Relaxed point defects in AgBrFH (Cmc21)

Each is one defect in a periodic cell, named by the atoms that it adds and removes. Nearby atoms may have rearranged, and its site needn't be the most stable one. Unless it was free, the lattice is the bulk crystal's, which may come from another functional.

O in place of one F atom (Ag12Br12F11H12O, charge -1), loosely relaxed in r2SCAN+rVV10:
48
Lattice="-4.4706 0 8.5613 6.7059 -7.1956 0 6.7059 7.1956 0" pbc="T T T"
H 6.71 -7.019 0.12
O 6.634 -6.355 0.828
Ag 4.28 -3.693 0.93
F 8.84 0.572 0.932
Ag 6.616 3.778 0.926
Ag 9.039 -3.424 0.981
Br 11.188 -1.732 1.026
Br 6.623 -2.072 1.098
Br 2.201 -1.936 1.128
F 4.5 0.49 1.154
H 0.185 0.419 1.664
H 4.44 0.034 2.028
H 8.86 0.007 2.006
F 8.882 -0.497 2.974
Br 6.713 2.004 3.006
Br 4.51 -5.322 3.091
Ag 4.512 3.641 3.09
Ag 6.743 -3.742 3.247
F 0.243 -0.682 3.246
Br 2.326 2.01 3.157
Ag 2.321 -3.596 3.339
F 4.327 -0.653 3.285
H 0.228 -0.26 4.109
H 8.899 0.175 4.148
H 4.314 -0.199 4.182
F 8.909 0.645 5.049
Ag 6.629 3.689 5.122
Ag 4.592 -3.664 5.227
Br 6.673 -1.848 5.229
Ag 2.241 3.819 5.247
Br 4.5 5.382 5.207
F 0.206 0.509 5.428
F 4.286 0.463 5.383
Br 2.28 -2.324 5.734
H 8.947 -0.159 6.289
H 4.327 0.018 6.315
H 0.141 0.058 6.289
F 8.978 -0.661 7.128
Br 6.516 1.949 7.241
Br -1.976 1.928 7.437
Br 2.229 2.079 7.371
Ag 4.44 3.749 7.399
Ag 0.015 3.784 7.431
F 4.376 -0.556 7.489
F 0.034 -0.679 7.574
Ag 2.248 -4.276 8.076
H 0.032 -0.22 8.441
H 4.374 -0.008 8.445
